Relaxed structures: P-3m1 CaMg2Sb2(10-11) on P63mc CdSe(10-10)

3 cells of CaMg2Sb2(10-11) on 4 of CdSe(10-10), with [01-1-1] along [2-42-3]; the film is strained by +1.3% and +1.0% in the plane and −0.4% along its normal. The learned potential PET-MAD placed the film on the substrate, for up to three pairs of terminations. DFT then relaxed up to 6 Å on each side of the interface, with the rest of the substrate held and the rest of the film rigid, and the same atoms of each slab alone.

The interface (21 Ca, 48 Cd, 42 Mg, 42 Sb and 48 Se atoms), relaxed in r2SCAN+rVV10:
201
Lattice="8.6569 7.0487 0 -8.6569 7.0487 0 0 0 60.48" pbc="T T F"
Se -2.165 4.154 7.82
Se 2.163 4.154 7.82
Se -2.165 11.203 7.82
Se 2.163 11.203 7.82
Cd -6.49 6.536 8.657
Cd -2.161 6.535 8.657
Cd 2.167 6.535 8.657
Cd 6.496 6.535 8.657
Cd -4.328 3.524 9.168
Cd 0 3.524 9.168
Cd 4.329 3.524 9.168
Cd 0 10.572 9.168
Se 0.001 0.805 9.288
Se -4.327 7.853 9.288
Se 0.001 7.853 9.288
Se 4.329 7.853 9.288
Se -4.329 4.354 11.722
Se -0.001 4.354 11.722
Se 4.328 4.354 11.722
Se -0.001 11.402 11.722
Cd -4.328 7.003 11.807
Cd 0.001 7.003 11.807
Cd 4.329 7.003 11.807
Cd 0.001 14.052 11.807
Cd -2.164 3.523 13
Cd 2.164 3.523 13
Se -6.493 7.919 13
Se -2.164 7.919 13
Se 2.164 7.919 13
Se 6.493 7.919 13
Cd -2.164 10.571 13
Cd 2.164 10.571 13
Se -2.164 4.394 15.499
Se 2.164 4.394 15.499
Cd -6.493 7.047 15.499
Cd -2.164 7.047 15.499
Cd 2.164 7.047 15.499
Cd 6.493 7.047 15.499
Se -2.164 11.443 15.499
Se 2.164 11.443 15.499
Se 0 0.87 16.748
Cd 0 3.523 16.748
Se -4.329 7.919 16.748
Se 0 7.919 16.748
Se 4.329 7.919 16.748
Cd -4.329 10.571 16.748
Cd 0 10.571 16.748
Cd 4.329 10.571 16.748
Se -4.329 4.394 19.247
Se 0 4.394 19.247
Se 4.328 4.394 19.247
Cd -4.329 7.047 19.247
Cd 0 7.047 19.247
Cd 4.329 7.047 19.247
Se 0 11.443 19.247
Cd 0 14.096 19.247
Cd -2.164 3.523 20.497
Cd 2.164 3.523 20.497
Se -6.493 7.919 20.497
Se -2.164 7.919 20.497
Se 2.164 7.919 20.497
Se 6.493 7.919 20.497
Cd -2.164 10.571 20.497
Cd 2.164 10.571 20.497
Se -2.164 4.394 22.996
Se 2.164 4.394 22.996
Cd -6.493 7.047 22.996
Cd -2.164 7.047 22.996
Cd 2.164 7.047 22.996
Cd 6.493 7.047 22.996
Se -2.164 11.443 22.996
Se 2.164 11.443 22.996
Se -4.335 8.162 23.987
Cd 4.328 10.367 24.12
Se -0.04 0.942 24.177
Se -0.032 7.894 24.201
Cd 0.012 3.582 24.302
Se 4.322 7.753 24.3
Cd -0.01 10.552 24.273
Cd 4.353 3.778 24.397
Cd -4.206 6.915 26.218
Se -3.949 4.355 26.511
Cd 8.126 7.154 26.639
Cd -0.039 6.972 26.691
Se -0.128 11.561 26.736
Se 0.514 4.358 26.963
Se 4.715 4.436 26.978
Cd 4.129 7.14 26.968
Se -6.62 7.417 27.34
Se 1.948 8.548 27.343
Cd 2.354 11.277 27.641
Cd 2.824 2.811 27.715
Se -2.323 7.514 27.914
Se 6.256 8.273 28.024
Cd -1.861 3.861 28.162
Cd -1.686 10.05 28.223
Mg 1.38 4.596 29.701
Mg 1.674 9.058 29.847
Mg -7.012 6.919 29.851
Sb 3.108 11.523 30.437
Sb 3.008 6.716 30.581
Sb -5.632 9.359 30.573
Ca -3.293 6.963 30.667
Ca 5.39 8.918 30.769
Sb -1.171 4.474 30.946
Ca 5.35 4.626 30.968
Sb -0.987 9.341 30.999
Sb 7.744 6.79 31.126
Mg 0.367 2.159 31.827
Mg 0.362 6.833 31.784
Mg 0.523 11.584 31.864
Mg -5.16 4.494 33.29
Mg 3.429 6.833 33.339
Mg -5.185 9.268 33.361
Sb -3.729 6.882 33.959
Sb 4.929 9.186 33.999
Sb 4.952 4.528 34.073
Ca -1.467 4.495 34.31
Ca 7.29 6.851 34.305
Ca -1.419 9.253 34.317
Sb 0.872 2.192 34.636
Sb 0.812 6.861 34.608
Sb 0.919 11.548 34.666
Mg 2.333 4.516 35.362
Mg -6.324 6.866 35.362
Mg 2.333 9.216 35.362
Mg 5.383 4.515 36.815
Mg -3.274 6.865 36.815
Mg 5.383 9.214 36.815
Sb -1.81 4.52 37.546
Sb 6.847 6.869 37.546
Sb -1.81 9.219 37.546
Ca 0.491 2.164 37.855
Ca 0.491 6.863 37.855
Ca 0.491 11.562 37.855
Sb 2.793 4.511 38.167
Sb -5.864 6.86 38.167
Sb 2.793 9.21 38.167
Mg -4.401 4.517 38.901
Mg 4.256 6.866 38.901
Mg -4.4 9.216 38.901
Mg -1.351 4.515 40.354
Mg 7.306 6.865 40.354
Mg -1.351 9.214 40.354
Sb 0.114 2.17 41.085
Sb 0.114 6.869 41.085
Sb 0.114 11.568 41.085
Ca 2.414 4.513 41.394
Ca -6.242 6.863 41.394
Ca 2.414 9.212 41.394
Sb -3.941 4.511 41.706
Sb 4.716 6.86 41.706
Sb -3.941 9.21 41.706
Mg -2.477 2.167 42.439
Mg -2.477 6.866 42.439
Mg -2.477 11.565 42.439
Mg 0.572 2.166 43.892
Mg 0.572 6.865 43.892
Mg 0.573 11.564 43.892
Sb 2.037 4.52 44.624
Sb -6.62 6.869 44.624
Sb 2.037 9.219 44.624
Ca -4.319 4.513 44.932
Ca 4.338 6.863 44.932
Ca -4.319 9.212 44.932
Sb -2.017 2.161 45.245
Sb -2.017 6.86 45.245
Sb -2.017 11.56 45.245
Mg -0.554 4.517 45.978
Mg 8.103 6.866 45.978
Mg -0.554 9.216 45.978
Mg 2.496 4.515 47.431
Mg -6.161 6.865 47.431
Mg 2.496 9.214 47.431
Sb -4.697 4.52 48.163
Sb 3.96 6.869 48.163
Sb -4.697 9.219 48.163
Ca -2.422 2.165 48.505
Ca -2.422 6.864 48.505
Ca -2.422 11.563 48.505
Sb -0.091 4.516 48.77
Sb -0.091 9.216 48.77
Sb -0.091 13.915 48.77
Mg 1.395 2.167 49.531
Mg 1.395 6.867 49.531
Mg 1.395 11.566 49.531
Mg -4.172 4.518 50.943
Mg 4.485 6.867 50.943
Mg -4.172 9.217 50.943
Sb -2.784 6.865 51.805
Sb 5.873 9.215 51.805
Sb -2.784 11.565 51.805
Ca -0.534 4.514 51.889
Ca 8.123 6.863 51.889
Ca -0.534 9.213 51.889
Sb 1.772 2.17 52.363
Sb 1.772 6.869 52.363
Sb 1.772 11.568 52.363
Mg 3.226 4.521 52.689
Mg -5.43 6.871 52.689
Mg 3.226 9.22 52.689

The strained slab of P-3m1 CaMg2Sb2(10-11) alone (21 Ca, 42 Mg and 42 Sb atoms), relaxed in r2SCAN+rVV10:
105
Lattice="8.6569 7.0487 0 -8.6569 7.0487 0 0 0 35.84" pbc="T T F"
Mg 1.606 4.507 6.625
Mg -7.051 6.857 6.625
Mg 1.606 9.206 6.625
Sb 3.071 6.856 6.939
Sb -5.586 9.206 6.939
Sb 3.071 11.556 6.939
Ca 5.374 4.507 7.434
Ca -3.282 6.857 7.434
Ca 5.374 9.206 7.434
Sb -1.044 4.507 7.513
Sb 7.614 6.857 7.512
Sb -1.043 9.206 7.513
Mg 0.356 2.158 8.378
Mg 0.356 6.857 8.378
Mg 0.356 11.556 8.378
Mg -5.209 4.511 9.777
Mg 3.448 6.86 9.777
Mg -5.209 9.21 9.777
Sb 4.925 4.511 10.538
Sb -3.732 6.861 10.538
Sb 4.925 9.21 10.538
Ca -1.403 4.51 10.813
Ca 7.254 6.859 10.813
Ca -1.403 9.209 10.812
Sb 0.882 2.162 11.164
Sb 0.882 6.861 11.164
Sb 0.882 11.56 11.164
Mg 2.337 4.513 11.876
Mg -6.32 6.862 11.876
Mg 2.337 9.212 11.876
Mg 5.387 4.511 13.329
Mg -3.27 6.861 13.329
Mg 5.387 9.21 13.329
Sb -1.806 4.516 14.061
Sb 6.851 6.865 14.061
Sb -1.806 9.215 14.061
Ca 0.495 2.16 14.369
Ca 0.495 6.859 14.369
Ca 0.495 11.558 14.369
Sb 2.797 4.507 14.682
Sb -5.86 6.857 14.682
Sb 2.797 9.206 14.682
Mg -4.397 4.513 15.415
Mg 4.26 6.862 15.415
Mg -4.397 9.212 15.415
Mg -1.347 4.511 16.868
Mg 7.31 6.861 16.868
Mg -1.347 9.21 16.868
Sb 0.117 2.166 17.599
Sb 0.117 6.865 17.599
Sb 0.117 11.565 17.599
Ca 2.418 4.509 17.908
Ca -6.239 6.859 17.908
Ca 2.418 9.208 17.908
Sb -3.937 4.507 18.22
Sb 4.72 6.857 18.22
Sb -3.937 9.206 18.22
Mg -2.474 2.163 18.954
Mg -2.474 6.862 18.954
Mg -2.474 11.561 18.954
Mg 0.576 2.162 20.407
Mg 0.576 6.861 20.407
Mg 0.576 11.56 20.407
Sb 2.041 4.516 21.138
Sb -6.616 6.865 21.138
Sb 2.041 9.215 21.138
Ca -4.315 4.509 21.447
Ca 4.341 6.859 21.447
Ca -4.315 9.208 21.447
Sb -2.014 2.157 21.759
Sb -2.014 6.856 21.759
Sb -2.014 11.556 21.759
Mg -0.55 4.513 22.493
Mg 8.107 6.862 22.493
Mg -0.55 9.212 22.493
Mg 2.499 4.511 23.946
Mg -6.157 6.861 23.946
Mg 2.499 9.21 23.946
Sb -4.693 4.516 24.677
Sb 3.964 6.865 24.677
Sb -4.693 9.215 24.677
Ca -2.419 2.161 25.019
Ca -2.419 6.86 25.019
Ca -2.419 11.559 25.019
Sb -0.087 4.513 25.285
Sb -0.088 9.212 25.285
Sb -0.088 13.911 25.285
Mg 1.399 2.163 26.045
Mg 1.399 6.863 26.045
Mg 1.399 11.562 26.045
Mg -4.168 4.514 27.458
Mg 4.489 6.863 27.458
Mg -4.168 9.213 27.458
Sb -2.78 6.862 28.319
Sb 5.876 9.211 28.319
Sb -2.78 11.561 28.319
Ca -0.53 4.51 28.404
Ca 8.127 6.859 28.404
Ca -0.53 9.209 28.404
Sb 1.776 2.166 28.878
Sb 1.775 6.865 28.878
Sb 1.776 11.564 28.878
Mg 3.23 4.517 29.203
Mg -5.427 6.867 29.203
Mg 3.23 9.216 29.203
